Relaxed structures: Fd-3m Pd13Te3(100) on Fm-3m TaN(100)

1 cell of Pd13Te3(100) on 8 of TaN(100), with [01-1] along [001]; the film is strained by −2.6% and −2.6% in the plane and +4.9% along its normal. The learned potential PET-MAD placed the film on the substrate, for up to three pairs of terminations. DFT then relaxed up to 6 Å on each side of the interface, with the rest of the substrate held and the rest of the film rigid, and the same atoms of each slab alone.

The strained slab of Fd-3m Pd13Te3(100) alone (52 Pd and 12 Te atoms), relaxed in r2SCAN+rVV10:
64
Lattice="6.2063 6.2063 0 -6.2063 6.2063 0 0 0 25.6" pbc="T T F"
Pd -3.39 6.181 7.007
Te -0.278 9.292 6.952
Pd -0.287 3.078 7.106
Pd 2.679 3.054 7.106
Pd -0.312 6.042 7.104
Pd 5.942 6.321 7.105
Pd 2.947 9.318 7.104
Pd 2.815 6.178 7.222
Te 4.392 7.766 8.549
Pd 1.111 7.885 8.543
Pd -1.684 10.683 8.543
Te 1.234 4.599 8.555
Pd -1.827 7.742 8.657
Pd 1.254 10.833 8.664
Pd 1.39 1.401 8.804
Pd -1.963 4.756 8.805
Pd -0.288 3.078 10.205
Pd 2.824 3.248 10.299
Te -3.388 6.184 10.344
Pd -0.114 6.186 10.304
Pd 2.815 6.182 10.261
Pd 5.743 6.182 10.302
Pd 2.808 9.116 10.299
Pd -0.287 9.285 10.459
Pd -1.954 7.616 11.869
Pd 1.38 10.958 11.866
Pd 1.263 1.526 11.954
Pd -1.838 4.631 11.954
Te 4.354 4.643 11.976
Te 1.277 7.722 11.977
Pd 1.141 4.496 12.1
Pd 4.489 7.868 12.098
Pd 2.816 6.183 13.507
Te -0.288 3.078 13.647
Pd 2.976 3.077 13.646
Pd 5.916 6.022 13.647
Pd -0.286 6.343 13.647
Pd -0.289 9.285 13.646
Pd 2.655 9.289 13.646
Pd -3.391 6.182 13.737
Pd 1.157 1.636 15.166
Pd -1.731 4.524 15.169
Pd 1.268 4.634 15.283
Te -1.871 7.7 15.296
Pd 4.364 7.734 15.282
Te 1.294 10.867 15.295
Pd 4.178 4.821 15.447
Pd 1.454 7.545 15.445
Pd -0.29 9.284 16.683
Pd 2.795 2.905 16.948
Pd -0.46 6.163 16.947
Pd 6.092 6.205 16.947
Pd 2.837 9.458 16.948
Pd -0.287 3.079 16.995
Pd -3.392 6.181 17.084
Te 2.813 6.181 17.175
Pd 4.425 4.577 18.445
Pd 1.209 7.791 18.445
Pd 1.294 4.66 18.504
Pd 4.342 7.699 18.502
Te 1.193 1.6 18.63
Te -1.768 4.562 18.627
Pd 1.022 10.594 18.649
Pd -1.596 7.979 18.653

The interface (48 N, 52 Pd, 48 Ta and 12 Te atoms), relaxed in r2SCAN+rVV10:
160
Lattice="6.2063 6.2063 0 -6.2063 6.2063 0 0 0 40.32" pbc="T T F"
N -0.277 3.003 7.13
N 2.826 3.003 7.13
N -3.381 6.106 7.13
N -0.277 6.106 7.13
N 2.826 6.106 7.13
N 5.929 6.106 7.13
N -0.277 9.209 7.13
N 2.826 9.209 7.13
Ta 1.272 1.448 7.491
Ta -1.831 4.551 7.491
Ta 1.272 4.551 7.491
Ta 4.376 4.551 7.491
Ta -1.831 7.654 7.491
Ta 1.272 7.654 7.491
Ta 4.376 7.654 7.491
Ta 1.272 10.757 7.491
Ta -0.238 3.025 9.416
Ta 2.865 3.025 9.416
Ta -3.341 6.128 9.416
Ta -0.238 6.128 9.416
Ta 2.865 6.128 9.416
Ta 5.969 6.128 9.416
Ta -0.238 9.231 9.416
Ta 2.865 9.231 9.416
N 1.314 1.476 9.667
N -1.789 4.58 9.667
N 1.314 4.58 9.667
N 4.418 4.579 9.667
N -1.789 7.683 9.667
N 1.314 7.683 9.667
N 4.418 7.683 9.667
N 1.314 10.786 9.667
N -0.301 3.011 11.671
N 2.802 3.011 11.671
N -3.404 6.114 11.671
N -0.301 6.114 11.671
N 2.802 6.114 11.671
N 5.905 6.114 11.671
N -0.301 9.217 11.671
N 2.802 9.217 11.671
Ta 1.259 1.462 11.882
Ta -1.844 4.565 11.882
Ta 1.259 4.565 11.882
Ta 4.362 4.565 11.882
Ta -1.844 7.668 11.882
Ta 1.259 7.668 11.882
Ta 4.362 7.668 11.882
Ta 1.259 10.771 11.882
Ta 2.639 2.974 13.899
Ta 5.883 5.938 13.883
Ta -0.494 6.141 13.882
Ta 2.817 9.032 13.867
Ta -0.097 3.006 13.951
N -1.832 4.35 13.968
N 4.135 4.527 13.964
N 1.264 4.775 13.992
Ta -3.19 6.122 13.957
Ta 2.835 6.289 13.995
N -4.969 7.425 13.969
N 1.063 7.653 13.993
N 4.57 7.681 14.038
Ta -0.294 9.376 13.995
N 1.461 10.775 13.973
N -1.853 7.859 14.118
Ta 1.261 1.593 16.076
N -0.354 2.996 16.137
N 2.889 3.065 16.137
Ta 1.232 4.474 16.128
Ta -1.783 4.633 16.088
Ta 4.492 4.587 16.062
N 5.949 6.221 16.118
Ta 1.431 7.702 16.073
N 2.827 9.375 16.072
Ta 1.139 10.751 16.096
N 2.803 6.009 16.247
N -3.486 6.101 16.151
N -0.181 6.16 16.153
Ta 4.276 7.677 16.206
Ta -1.86 7.637 16.334
N -0.285 9.126 16.25
N 1.225 1.539 18.246
N 1.174 4.41 18.24
N -1.749 4.459 18.234
N 4.382 4.58 18.213
N 1.236 7.659 18.232
N 1.279 10.784 18.196
Ta -0.393 6.165 18.299
N 4.547 7.76 18.345
Ta 2.94 9.114 18.257
Ta 2.885 2.895 18.371
Ta -3.26 6.238 18.388
Ta 5.879 6.151 18.363
Ta -0.31 9.237 18.509
Ta 2.979 6.247 18.615
N -1.732 7.721 18.63
Ta -0.245 2.979 19.075
Pd 1.055 5.191 20.365
Pd 1.353 7.927 20.436
Pd -1.645 5.096 20.641
Pd -0.177 0.254 20.833
Pd 3.012 3.289 20.831
Pd -2.189 2.395 20.991
Pd -3.754 6.848 20.956
Pd -0.553 9.986 20.955
Pd 3.502 5.922 21.188
Te -4.121 4.199 21.307
Pd 0.459 2.762 21.508
Te -0.064 6.39 22.417
Pd -1.881 8.161 22.792
Pd 1.866 4.592 23.109
Pd 2.146 7.607 23.153
Pd -1.21 1.26 23.311
Pd -1.269 4.184 23.273
Te -1.315 10.823 23.498
Te -4.471 7.521 23.558
Pd -4.227 4.328 23.859
Te -2.631 2.722 25.04
Pd -2.619 6.233 24.982
Pd 0.043 8.956 24.958
Pd 0.462 3.014 25.056
Pd 3.299 5.909 25.093
Pd -5.921 5.992 25.078
Pd 0.284 6.036 25.087
Pd -2.857 9.178 25.206
Pd -1.385 4.342 26.627
Pd 1.962 7.715 26.627
Pd -4.367 4.477 26.75
Te 1.84 4.475 26.75
Te -1.263 7.579 26.749
Pd -1.264 1.373 26.751
Pd -4.489 7.445 26.875
Pd -1.141 10.818 26.873
Pd -2.852 9.169 28.253
Pd 0.266 3.063 28.39
Te -5.917 6.024 28.434
Pd 0.297 6.025 28.354
Pd 3.242 6.059 28.397
Pd -2.739 2.86 28.501
Pd -2.596 6.096 28.465
Pd 0.207 8.925 28.463
Pd -4.39 4.5 29.825
Pd -1.104 1.217 30.043
Pd -4.414 7.567 30.04
Pd -1.256 10.741 30.044
Pd 1.869 4.439 30.113
Te -1.262 4.45 30.104
Te 1.862 7.605 30.095
Pd -1.741 8.064 30.423
Pd 0.091 6.238 31.443
Pd -2.758 2.874 31.676
Pd -5.676 5.793 31.725
Pd -2.812 5.816 31.651
Pd 0.501 9.139 31.66
Pd 0.158 3.032 31.78
Pd 3.26 6.167 31.765
Te 2.997 3.294 32.073
Pd -1.49 7.81 33.116
Te -0.99 1.081 33.211
Pd -4.314 7.514 33.184
Pd -1.222 10.639 33.155

The strained slab of Fd-3m Pd13Te3(100) alone (52 Pd and 12 Te atoms), relaxed in r2SCAN+rVV10:
64
Lattice="6.2063 6.2063 0 -6.2063 6.2063 0 0 0 26.88" pbc="T T F"
Te -4.022 4.196 6.957
Pd -1.137 4.388 7.017
Pd 1.985 7.531 7.024
Pd 1.688 4.699 7.099
Te -0.005 6.384 8.092
Pd -2.844 6.094 8.417
Pd 0.28 9.239 8.425
Pd -2.542 2.723 8.496
Pd -5.77 5.955 8.512
Pd 3.685 6.058 8.545
Pd 0.335 2.699 8.552
Pd -2.941 9.336 8.757
Pd 1.434 4.953 9.793
Te -4.294 7.526 10.051
Pd -1.116 7.499 10.065
Te -1.144 10.699 10.057
Pd -4.12 4.302 10.177
Pd -1.243 4.456 10.178
Pd 1.924 7.635 10.174
Pd -1.223 1.402 10.377
Pd 0.604 2.982 11.72
Pd 3.391 5.792 11.722
Pd -5.769 5.956 11.681
Te -2.732 2.911 11.791
Pd -2.76 6.174 11.801
Pd -2.704 9.094 11.803
Pd 0.205 9.153 11.798
Pd 0.333 6.054 11.953
Pd -1.305 4.332 13.327
Pd 2.042 7.705 13.328
Te -1.183 7.569 13.45
Pd -1.184 1.363 13.451
Pd -4.287 4.468 13.45
Te 1.92 4.465 13.45
Pd -4.409 7.435 13.576
Pd -1.061 10.808 13.574
Pd -2.772 9.16 14.953
Pd 0.346 3.053 15.09
Te -5.837 6.014 15.134
Pd 0.377 6.016 15.055
Pd 3.322 6.049 15.098
Pd -2.659 2.85 15.202
Pd -2.516 6.086 15.166
Pd 0.287 8.915 15.163
Pd -4.31 4.49 16.526
Pd -1.024 1.207 16.743
Pd -4.334 7.557 16.74
Pd -1.176 10.731 16.745
Te -1.181 4.441 16.805
Pd 1.949 4.429 16.814
Te 1.942 7.595 16.795
Pd -1.661 8.054 17.123
Pd 0.171 6.229 18.143
Pd -2.678 2.864 18.377
Pd -5.596 5.784 18.426
Pd -2.732 5.807 18.352
Pd 0.581 9.13 18.361
Pd 0.238 3.022 18.481
Pd 3.34 6.157 18.465
Te 3.077 3.285 18.773
Pd -1.41 7.801 19.816
Te -0.91 1.072 19.912
Pd -4.234 7.504 19.884
Pd -1.142 10.629 19.856

The interface (48 N, 52 Pd, 48 Ta and 12 Te atoms), relaxed in r2SCAN+rVV10:
160
Lattice="6.2063 6.2063 0 -6.2063 6.2063 0 0 0 40.32" pbc="T T F"
N -0.277 3.003 7.161
N 2.826 3.003 7.161
N -3.381 6.106 7.161
N -0.277 6.106 7.161
N 2.826 6.106 7.161
N 5.929 6.106 7.161
N -0.277 9.209 7.161
N 2.826 9.209 7.161
Ta 1.272 1.448 7.522
Ta -1.831 4.551 7.522
Ta 1.272 4.551 7.522
Ta 4.376 4.551 7.522
Ta -1.831 7.654 7.522
Ta 1.272 7.654 7.522
Ta 4.376 7.654 7.522
Ta 1.272 10.757 7.522
Ta -0.238 3.025 9.447
Ta 2.865 3.025 9.447
Ta -3.341 6.128 9.447
Ta -0.238 6.128 9.447
Ta 2.865 6.128 9.447
Ta 5.969 6.128 9.447
Ta -0.238 9.231 9.447
Ta 2.865 9.231 9.447
N 1.314 1.476 9.698
N -1.789 4.58 9.698
N 1.314 4.58 9.698
N 4.418 4.579 9.698
N -1.789 7.683 9.698
N 1.314 7.683 9.698
N 4.418 7.683 9.698
N 1.314 10.786 9.698
N -0.301 3.011 11.702
N 2.802 3.011 11.702
N -3.404 6.114 11.702
N -0.301 6.114 11.702
N 2.802 6.114 11.702
N 5.905 6.114 11.702
N -0.301 9.217 11.702
N 2.802 9.217 11.702
Ta 1.259 1.462 11.913
Ta -1.844 4.565 11.913
Ta 1.259 4.565 11.913
Ta 4.362 4.565 11.913
Ta -1.844 7.668 11.913
Ta 1.259 7.668 11.913
Ta 4.362 7.668 11.913
Ta 1.259 10.771 11.913
Ta -0.291 5.956 13.924
Ta 2.806 8.996 13.946
Ta -0.472 9.15 13.915
Ta -3.177 9.168 13.945
Ta -0.084 12.275 13.941
N 1.223 1.673 13.976
Ta -0.329 3.184 14.02
N 1.472 4.518 13.98
N -2.079 4.564 13.992
N 4.377 4.73 14.028
Ta -3.565 6.12 13.97
Ta 2.818 6.285 13.955
N 4.588 7.616 14.008
N 1.263 10.523 14.016
N 1.079 7.625 14.119
N -1.849 7.439 14.156
Ta 1.257 1.31 16.067
Ta -1.743 4.481 16.082
Ta 1.131 4.535 16.063
N 5.833 6.097 16.102
Ta 4.291 7.674 16.121
N 2.778 9.305 16.149
Ta 1.223 10.874 16.137
N 2.713 2.989 16.187
Ta 4.396 4.414 16.166
N 2.832 5.989 16.188
N -3.304 6.064 16.215
N -0.318 6.147 16.225
N -0.186 9.194 16.161
N -0.265 2.893 16.276
Ta 1.31 7.641 16.316
Ta -1.849 7.712 16.369
N 1.215 1.352 18.225
N -1.856 4.502 18.229
N 1.256 4.484 18.154
N 4.583 4.651 18.21
N 4.535 7.47 18.199
N 1.203 10.782 18.25
Ta 2.755 9.061 18.332
Ta -0.32 6.126 18.397
Ta 2.751 6.202 18.353
Ta -0.297 9.092 18.38
Ta -3.399 6.155 18.451
Ta -3.373 8.985 18.478
Ta -0.297 2.873 18.568
N 1.187 7.586 18.588
N -1.806 7.574 18.654
Ta 6.031 6.099 19.074
Pd 3.9 4.711 20.232
Pd 1.168 4.51 20.282
Pd 3.863 7.654 20.486
Pd -1.602 4.266 20.557
Pd 0.245 2.046 21.01
Pd -3.932 6.027 21.006
Pd -3.321 8.642 21.169
Te 2.087 9.594 21.211
Pd -0.514 9.091 21.303
Te -0.343 6.403 21.504
Pd -0.388 11.939 21.732
Pd 2.464 6.037 22.122
Pd 0.446 4.369 22.994
Pd -2.154 7.202 23.145
Te 4.018 4.231 23.159
Pd -2.357 4.363 23.224
Pd 4.25 7.753 23.167
Te 0.911 1.251 23.481
Pd 0.781 7.596 23.542
Pd 1.021 10.415 23.576
Pd 5.425 5.875 24.813
Pd 2.36 5.686 24.923
Te 2.651 8.837 24.923
Pd 2.464 2.836 24.979
Pd -3.751 6.042 25.049
Pd -0.908 9.023 25.046
Pd -0.501 2.847 25.052
Pd -0.712 5.846 25.105
Pd -2.36 4.21 26.538
Pd 0.987 7.582 26.538
Te 0.865 4.342 26.661
Te -2.239 7.446 26.66
Pd 3.967 7.447 26.662
Pd 0.865 10.551 26.661
Pd 0.742 1.106 26.786
Pd 4.09 4.479 26.785
Pd 2.42 2.788 28.146
Pd -3.575 5.943 28.349
Pd -0.702 5.901 28.286
Te 5.518 5.904 28.276
Pd -0.746 8.811 28.349
Pd -0.618 3.005 28.388
Pd 2.181 5.838 28.407
Pd 2.413 8.972 28.42
Pd 4.093 7.316 29.804
Pd 0.774 10.676 29.806
Pd 0.825 1.152 29.863
Pd 4.045 4.404 29.888
Te -2.286 4.314 29.977
Te 0.806 7.482 29.998
Pd -2.659 7.824 30.315
Pd 1.299 3.83 30.397
Pd -0.556 5.711 31.322
Pd 2.377 8.971 31.548
Pd -0.898 2.798 31.597
Pd -3.788 5.635 31.574
Pd 2.459 5.976 31.597
Pd -0.476 9.193 31.632
Pd 5.64 5.981 31.78
Te 3.225 3.493 32.281
Pd 1.386 1.722 32.456
Pd -2.059 7.314 32.956
Pd 0.735 7.339 33.126
Te 3.942 7.446 33.181

The strained slab of Fd-3m Pd13Te3(100) alone (52 Pd and 12 Te atoms), relaxed in r2SCAN+rVV10:
64
Lattice="6.2063 6.2063 0 -6.2063 6.2063 0 0 0 26.88" pbc="T T F"
Te 1.037 10.553 6.921
Pd 4.037 4.194 6.993
Pd 1.259 4.138 7.192
Pd -1.545 4.783 7.633
Te 0.312 6.511 7.85
Pd 2.688 9.066 8.333
Pd 2.837 6.149 8.382
Pd -0.556 2.498 8.524
Pd 5.668 5.827 8.536
Pd -3.797 5.857 8.528
Pd -0.412 9.006 8.451
Pd -3.428 8.726 8.738
Pd -1.623 6.931 9.748
Pd 0.693 4.673 9.829
Te 4.058 4.366 10.044
Te 0.981 1.2 10.087
Pd -2.094 4.221 10.225
Pd 1.139 7.475 10.226
Pd 4.033 7.532 10.325
Pd 1.138 10.388 10.289
Pd -0.301 2.824 11.744
Pd 5.683 5.85 11.669
Pd -3.551 6.083 11.686
Pd -0.771 8.928 11.664
Pd 2.569 2.757 11.769
Pd 2.537 5.67 11.762
Te 2.587 9.012 11.826
Pd -0.501 5.856 11.951
Pd -2.189 4.186 13.318
Pd 1.159 7.558 13.318
Te 1.036 4.319 13.441
Te -2.067 7.422 13.441
Pd 4.138 7.423 13.442
Pd 1.036 10.527 13.441
Pd 0.913 1.082 13.566
Pd 4.261 4.455 13.565
Pd 2.592 2.764 14.926
Pd -3.404 5.919 15.13
Pd -0.531 5.877 15.066
Te 5.69 5.88 15.056
Pd -0.575 8.787 15.129
Pd -0.446 2.981 15.168
Pd 2.352 5.814 15.188
Pd 2.584 8.948 15.201
Pd 0.996 1.128 16.643
Pd 4.264 7.292 16.585
Pd 0.945 10.652 16.587
Pd 4.217 4.38 16.669
Te -2.114 4.29 16.758
Te 0.977 7.458 16.778
Pd -2.488 7.8 17.096
Pd 1.47 3.806 17.177
Pd -0.384 5.687 18.102
Pd 2.549 8.947 18.328
Pd -0.727 2.774 18.377
Pd -3.617 5.611 18.354
Pd 2.631 5.952 18.377
Pd -0.304 9.169 18.413
Pd 5.811 5.958 18.561
Te 3.396 3.469 19.061
Pd 1.558 1.698 19.236
Pd -1.887 7.291 19.736
Pd 0.906 7.315 19.907
Te 4.113 7.422 19.961
